Relaxed crystal structures

GaSi3C3N (Pm), relaxed in r2SCAN:
{"group": "Pm", "cell": {"a": 5.072, "b": 3.092, "c": 5.365, "beta": 90.25}, "sites": [["Ga", "1a", 0, 0, 0], ["Si", "1a", 0.4931, 0, 0.6672], ["Si", "1b", 0.5003, 0.5, 0.1737], ["Si", "1b", 0.989, 0.5, 0.5013], ["C", "1a", 0.396, 0, 0.0058], ["C", "1a", 0.8627, 0, 0.6517], ["C", "1b", 0.3635, 0.5, 0.5006], ["N", "1b", 0.8577, 0.5, 0.1907]]}

Ga5As3Te3 (Pc), relaxed in r2SCAN:
{"group": "Pc", "cell": {"a": 7.084, "b": 12.374, "c": 7.074, "beta": 109.3}, "sites": [["Ga", "2a", 0.004, 0.2577, -0.0156], ["Ga", "2a", 0, 0.5768, 0], ["Ga", "2a", 0.4842, 0.9057, 0.4835], ["Ga", "2a", 0.5071, 0.2586, 0.5031], ["Ga", "2a", 0.5016, 0.5819, 0.4954], ["As", "2a", 0.1293, 0.5791, 0.3697], ["As", "2a", 0.6311, 0.2559, 0.8732], ["As", "2a", 0.6281, 0.5805, 0.8699], ["Te", "2a", 0.1046, 0.9173, 0.3483], ["Te", "2a", 0.651, 0.9173, 0.8803], ["Te", "2a", 0.1138, 0.2401, 0.38]]}
